Relaxed structures from a DFT study of these cases:
- the reaction Sn* + CF3COOH(g) → Sn(CF3COO)* + H* (on O) at a top Sn atom (originally bonded to 5 O) on bare rutile SnO2(110)
- a top Sn atom (originally bonded to 5 O) carrying 1 CF3COO (the surface has 1 H on its O atoms) on bare rutile SnO2(110)

They can include metastable forms and reference structures, such as a clean host or a free molecule. Learned potentials proposed many of the starting structures, and made any amorphous part.

A slab (C2F3HO98Sn48), relaxed in r2SCAN+rVV10 with the first 72 atoms held:
152
Lattice="11.7086 0 0 4.0184 10.9974 0 0 0 32.5" pbc="T T F"
O 7.163 0.916 6
O 9.784 2.749 6
O 12.405 4.582 6
O 3.318 6.415 6
O 5.939 8.248 6
O 8.56 10.081 6
Sn 5.852 0 7.164
Sn 8.473 1.833 7.164
Sn 11.095 3.666 7.164
Sn 13.716 5.498 7.164
Sn 4.628 7.331 7.164
Sn 7.25 9.164 7.164
O 9.682 0.104 7.285
O 4.644 1.728 7.286
O 12.303 1.937 7.285
O 7.265 3.561 7.286
O 3.216 3.77 7.285
O 9.886 5.394 7.286
O 5.837 5.603 7.285
O 12.507 7.226 7.286
O 8.458 7.436 7.285
O 3.42 9.059 7.286
O 11.079 9.269 7.285
O 6.041 10.892 7.286
Sn 11.706 0 7.57
Sn 2.619 1.833 7.57
Sn 5.24 3.666 7.57
Sn 7.861 5.498 7.57
Sn 10.482 7.331 7.57
Sn 13.104 9.164 7.57
O 7.163 0.916 8.616
O 9.784 2.749 8.616
O 12.405 4.582 8.616
O 3.318 6.415 8.616
O 5.939 8.248 8.616
O 8.56 10.08 8.616
O 11.706 0 9.556
O 2.619 1.833 9.556
O 5.24 3.666 9.556
O 7.861 5.499 9.556
O 10.482 7.332 9.556
O 13.103 9.165 9.556
Sn 7.163 0.916 10.634
Sn 9.784 2.749 10.634
Sn 12.405 4.582 10.634
Sn 3.317 6.415 10.634
Sn 5.939 8.248 10.634
Sn 8.56 10.081 10.634
O 9.226 0.756 10.745
O 5.099 1.077 10.744
O 11.847 2.589 10.745
O 7.72 2.91 10.744
O 2.76 4.421 10.745
O 10.341 4.743 10.744
O 5.381 6.254 10.745
O 12.962 6.576 10.744
O 8.002 8.087 10.745
O 3.875 8.409 10.744
O 10.623 9.92 10.745
O 6.496 10.242 10.744
Sn 1.308 0.916 10.898
Sn 3.929 2.749 10.898
Sn 6.551 4.582 10.898
Sn 9.172 6.415 10.898
Sn 11.793 8.248 10.898
Sn 14.414 10.081 10.898
O 11.706 0 12.166
O 2.619 1.833 12.166
O 5.24 3.666 12.166
O 7.861 5.498 12.166
O 10.482 7.331 12.166
O 13.104 9.164 12.166
O 7.179 0.915 12.72
O 9.794 2.771 12.737
O 12.382 4.582 12.737
O 3.297 6.416 12.721
O 5.946 8.24 12.718
O 8.567 10.072 12.717
Sn 5.857 0.005 13.977
Sn 8.486 1.842 14.006
Sn 13.703 5.488 14.004
Sn 4.622 7.328 13.979
Sn 7.248 9.165 13.986
O 9.649 0.158 14.132
O 4.688 1.671 14.125
O 7.295 3.506 14.136
Sn 11.094 3.665 14.07
O 3.18 3.822 14.139
O 5.786 5.657 14.114
O 3.462 9.001 14.12
O 6.084 10.832 14.129
Sn 2.623 1.831 14.247
O 12.271 1.986 14.156
O 9.918 5.356 14.186
Sn 7.847 5.494 14.222
O 12.536 7.18 14.172
Sn 10.483 7.337 14.243
O 8.424 7.495 14.159
Sn 13.112 9.171 14.225
O 11.04 9.322 14.153
Sn 4.019 10.996 14.249
Sn 5.236 3.664 14.252
O 7.157 0.902 15.327
O 3.322 6.424 15.329
O 5.94 8.242 15.33
O 8.563 10.082 15.324
O 9.756 2.731 15.368
O 12.434 4.601 15.363
O 7.756 5.533 16.227
O 13.137 9.192 16.24
O 2.681 1.782 16.259
O 5.231 3.667 16.274
O 10.458 7.409 16.309
O 4.047 10.93 16.263
Sn 7.168 0.917 17.31
O 11.829 2.61 17.348
O 10.347 4.75 17.307
Sn 3.314 6.419 17.312
Sn 5.939 8.243 17.312
Sn 8.554 10.092 17.302
Sn 9.793 2.759 17.414
Sn 12.397 4.564 17.401
O 9.173 0.793 17.592
O 5.148 1.013 17.628
O 7.738 2.851 17.569
O 2.736 4.499 17.593
O 5.347 6.312 17.631
Sn 9.118 6.366 17.552
O 12.988 6.547 17.576
O 7.989 8.133 17.602
Sn 11.859 8.287 17.604
O 3.912 8.354 17.619
O 10.584 9.95 17.613
O 6.539 10.171 17.624
Sn 1.303 0.933 17.676
Sn 3.923 2.758 17.721
Sn 6.537 4.56 17.732
Sn 14.43 10.104 17.733
O 7.917 5.481 18.845
O 11.71 0.043 18.883
O 2.589 1.856 18.869
O 5.234 3.657 18.905
O 10.467 7.331 18.868
O 13.095 9.152 18.871
O 10.11 3.08 19.527
O 11.946 4.447 19.511
H 10.701 6.974 19.733
C 10.969 3.84 20.026
C 10.789 4.176 21.528
F 10.487 5.495 21.607
F 9.809 3.489 22.088
F 11.915 3.969 22.202

A slab (C2F3HO98Sn48), relaxed in r2SCAN+rVV10 with the first 72 atoms held:
152
Lattice="11.7086 0 0 4.0184 10.9974 0 0 0 32.5" pbc="T T F"
O 7.163 0.916 6
O 9.784 2.749 6
O 12.405 4.582 6
O 3.318 6.415 6
O 5.939 8.248 6
O 8.56 10.081 6
Sn 5.852 0 7.164
Sn 8.473 1.833 7.164
Sn 11.095 3.666 7.164
Sn 13.716 5.498 7.164
Sn 4.628 7.331 7.164
Sn 7.25 9.164 7.164
O 9.682 0.104 7.285
O 4.644 1.728 7.286
O 12.303 1.937 7.285
O 7.265 3.561 7.286
O 3.216 3.77 7.285
O 9.886 5.394 7.286
O 5.837 5.603 7.285
O 12.507 7.226 7.286
O 8.458 7.436 7.285
O 3.42 9.059 7.286
O 11.079 9.269 7.285
O 6.041 10.892 7.286
Sn 11.706 0 7.57
Sn 2.619 1.833 7.57
Sn 5.24 3.666 7.57
Sn 7.861 5.498 7.57
Sn 10.482 7.331 7.57
Sn 13.104 9.164 7.57
O 7.163 0.916 8.616
O 9.784 2.749 8.616
O 12.405 4.582 8.616
O 3.318 6.415 8.616
O 5.939 8.248 8.616
O 8.56 10.08 8.616
O 11.706 0 9.556
O 2.619 1.833 9.556
O 5.24 3.666 9.556
O 7.861 5.499 9.556
O 10.482 7.332 9.556
O 13.103 9.165 9.556
Sn 7.163 0.916 10.634
Sn 9.784 2.749 10.634
Sn 12.405 4.582 10.634
Sn 3.317 6.415 10.634
Sn 5.939 8.248 10.634
Sn 8.56 10.081 10.634
O 9.226 0.756 10.745
O 5.099 1.077 10.744
O 11.847 2.589 10.745
O 7.72 2.91 10.744
O 2.76 4.421 10.745
O 10.341 4.743 10.744
O 5.381 6.254 10.745
O 12.962 6.576 10.744
O 8.002 8.087 10.745
O 3.875 8.409 10.744
O 10.623 9.92 10.745
O 6.496 10.242 10.744
Sn 1.308 0.916 10.898
Sn 3.929 2.749 10.898
Sn 6.551 4.582 10.898
Sn 9.172 6.415 10.898
Sn 11.793 8.248 10.898
Sn 14.414 10.081 10.898
O 11.706 0 12.166
O 2.619 1.833 12.166
O 5.24 3.666 12.166
O 7.861 5.498 12.166
O 10.482 7.331 12.166
O 13.104 9.164 12.166
O 7.179 0.915 12.72
O 9.794 2.771 12.737
O 12.382 4.582 12.737
O 3.297 6.416 12.721
O 5.946 8.24 12.718
O 8.567 10.072 12.718
Sn 5.857 0.005 13.977
Sn 8.486 1.842 14.006
Sn 13.703 5.488 14.004
Sn 4.622 7.328 13.979
Sn 7.248 9.165 13.986
O 9.649 0.158 14.132
O 4.688 1.671 14.125
O 7.295 3.506 14.136
Sn 11.094 3.665 14.07
O 3.18 3.822 14.14
O 5.786 5.657 14.114
O 3.462 9.001 14.12
O 6.084 10.833 14.129
Sn 2.623 1.831 14.247
O 12.271 1.986 14.156
O 9.917 5.356 14.187
Sn 7.847 5.494 14.221
O 12.536 7.18 14.172
Sn 10.483 7.337 14.244
O 8.424 7.495 14.159
Sn 13.112 9.171 14.225
O 11.041 9.322 14.154
Sn 4.019 10.996 14.249
Sn 5.236 3.664 14.252
O 7.157 0.902 15.327
O 3.322 6.424 15.329
O 5.941 8.242 15.33
O 8.563 10.082 15.324
O 9.756 2.731 15.368
O 12.434 4.601 15.364
O 7.756 5.532 16.227
O 13.137 9.192 16.24
O 2.681 1.782 16.259
O 5.231 3.666 16.274
O 10.458 7.409 16.309
O 4.046 10.931 16.262
Sn 7.167 0.917 17.31
O 11.829 2.61 17.349
O 10.346 4.75 17.308
Sn 3.314 6.419 17.312
Sn 5.939 8.243 17.313
Sn 8.554 10.092 17.302
Sn 9.793 2.759 17.413
Sn 12.397 4.564 17.403
O 9.173 0.793 17.591
O 5.148 1.013 17.628
O 7.738 2.851 17.57
O 2.736 4.498 17.594
O 5.347 6.312 17.631
Sn 9.117 6.365 17.552
O 12.989 6.548 17.577
O 7.989 8.133 17.602
Sn 11.859 8.288 17.605
O 3.912 8.354 17.619
O 10.584 9.95 17.613
O 6.539 10.171 17.624
Sn 1.303 0.933 17.676
Sn 3.922 2.758 17.72
Sn 6.537 4.56 17.732
Sn 14.43 10.104 17.731
O 7.917 5.48 18.845
O 11.71 0.043 18.882
O 2.589 1.855 18.869
O 5.232 3.658 18.904
O 10.467 7.332 18.868
O 13.095 9.154 18.87
O 10.11 3.078 19.526
O 11.942 4.449 19.513
H 10.702 6.976 19.733
C 10.964 3.842 20.027
C 10.771 4.185 21.526
F 10.459 5.502 21.595
F 9.793 3.494 22.082
F 11.894 3.99 22.209

A slab (C2F3HO98Sn48), relaxed in r2SCAN+rVV10 with the first 72 atoms held:
152
Lattice="11.7086 0 0 4.0184 10.9974 0 0 0 32.5" pbc="T T F"
O 7.163 0.916 6
O 9.784 2.749 6
O 12.405 4.582 6
O 3.318 6.415 6
O 5.939 8.248 6
O 8.56 10.081 6
Sn 5.852 0 7.164
Sn 8.473 1.833 7.164
Sn 11.095 3.666 7.164
Sn 13.716 5.498 7.164
Sn 4.628 7.331 7.164
Sn 7.25 9.164 7.164
O 9.682 0.104 7.285
O 4.644 1.728 7.286
O 12.303 1.937 7.285
O 7.265 3.561 7.286
O 3.216 3.77 7.285
O 9.886 5.394 7.286
O 5.837 5.603 7.285
O 12.507 7.226 7.286
O 8.458 7.436 7.285
O 3.42 9.059 7.286
O 11.079 9.269 7.285
O 6.041 10.892 7.286
Sn 11.706 0 7.57
Sn 2.619 1.833 7.57
Sn 5.24 3.666 7.57
Sn 7.861 5.498 7.57
Sn 10.482 7.331 7.57
Sn 13.104 9.164 7.57
O 7.163 0.916 8.616
O 9.784 2.749 8.616
O 12.405 4.582 8.616
O 3.318 6.415 8.616
O 5.939 8.248 8.616
O 8.56 10.08 8.616
O 11.706 0 9.556
O 2.619 1.833 9.556
O 5.24 3.666 9.556
O 7.861 5.499 9.556
O 10.482 7.332 9.556
O 13.103 9.165 9.556
Sn 7.163 0.916 10.634
Sn 9.784 2.749 10.634
Sn 12.405 4.582 10.634
Sn 3.317 6.415 10.634
Sn 5.939 8.248 10.634
Sn 8.56 10.081 10.634
O 9.226 0.756 10.745
O 5.099 1.077 10.744
O 11.847 2.589 10.745
O 7.72 2.91 10.744
O 2.76 4.421 10.745
O 10.341 4.743 10.744
O 5.381 6.254 10.745
O 12.962 6.576 10.744
O 8.002 8.087 10.745
O 3.875 8.409 10.744
O 10.623 9.92 10.745
O 6.496 10.242 10.744
Sn 1.308 0.916 10.898
Sn 3.929 2.749 10.898
Sn 6.551 4.582 10.898
Sn 9.172 6.415 10.898
Sn 11.793 8.248 10.898
Sn 14.414 10.081 10.898
O 11.706 0 12.166
O 2.619 1.833 12.166
O 5.24 3.666 12.166
O 7.861 5.498 12.166
O 10.482 7.331 12.166
O 13.104 9.164 12.166
O 7.172 0.908 12.718
O 9.804 2.748 12.72
O 12.427 4.583 12.739
O 3.295 6.414 12.739
O 5.919 8.249 12.72
O 8.551 10.089 12.718
Sn 5.852 0 13.987
Sn 8.479 1.837 13.976
Sn 11.108 3.677 14.005
Sn 4.614 7.32 14.004
Sn 7.244 9.16 13.976
O 4.691 1.671 14.119
O 7.312 3.504 14.123
O 9.919 5.341 14.14
Sn 13.716 5.499 14.079
O 5.803 5.656 14.141
O 8.411 7.493 14.124
O 11.032 9.326 14.122
Sn 11.706 0 14.247
O 9.652 0.163 14.155
Sn 2.628 1.835 14.221
O 12.266 1.978 14.175
Sn 5.249 3.666 14.248
O 3.188 3.821 14.152
Sn 7.862 5.498 14.249
O 12.535 7.176 14.15
Sn 10.474 7.33 14.248
O 3.457 9.019 14.174
Sn 13.095 9.162 14.221
O 6.07 10.833 14.154
O 7.17 0.915 15.329
O 9.776 2.74 15.321
O 5.945 8.259 15.321
O 8.551 10.084 15.33
O 12.378 4.555 15.372
O 3.344 6.445 15.373
O 2.686 1.774 16.226
O 13.042 9.216 16.227
O 11.707 -0.001 16.328
O 5.314 3.614 16.261
O 7.862 5.497 16.27
O 10.413 7.378 16.26
Sn 7.165 0.911 17.311
Sn 9.782 2.757 17.299
O 2.754 4.43 17.322
O 12.971 6.565 17.325
Sn 5.945 8.233 17.297
Sn 8.558 10.085 17.313
Sn 12.424 4.59 17.422
Sn 3.301 6.405 17.422
O 9.212 0.798 17.611
Sn 1.366 0.967 17.602
O 5.136 1.021 17.617
O 11.797 2.601 17.581
O 7.765 2.837 17.633
O 10.37 4.671 17.583
O 5.354 6.321 17.578
O 7.962 8.158 17.628
O 3.932 8.395 17.6
O 10.588 9.974 17.614
Sn 14.358 10.028 17.603
O 6.51 10.194 17.628
Sn 3.944 2.778 17.683
Sn 6.551 4.592 17.719
Sn 9.175 6.401 17.719
Sn 11.78 8.217 17.681
O 2.603 1.856 18.848
O 13.122 9.136 18.849
O 11.686 0.03 18.88
O 5.219 3.696 18.881
O 7.86 5.5 18.89
O 10.505 7.301 18.88
O 12.786 4.828 19.525
O 2.939 6.16 19.528
H 4.095 10.886 19.826
C 2.01 5.492 20.045
C 2.014 5.437 21.596
F 2.424 4.221 21.978
F 12.495 5.64 22.07
F 2.831 6.346 22.116
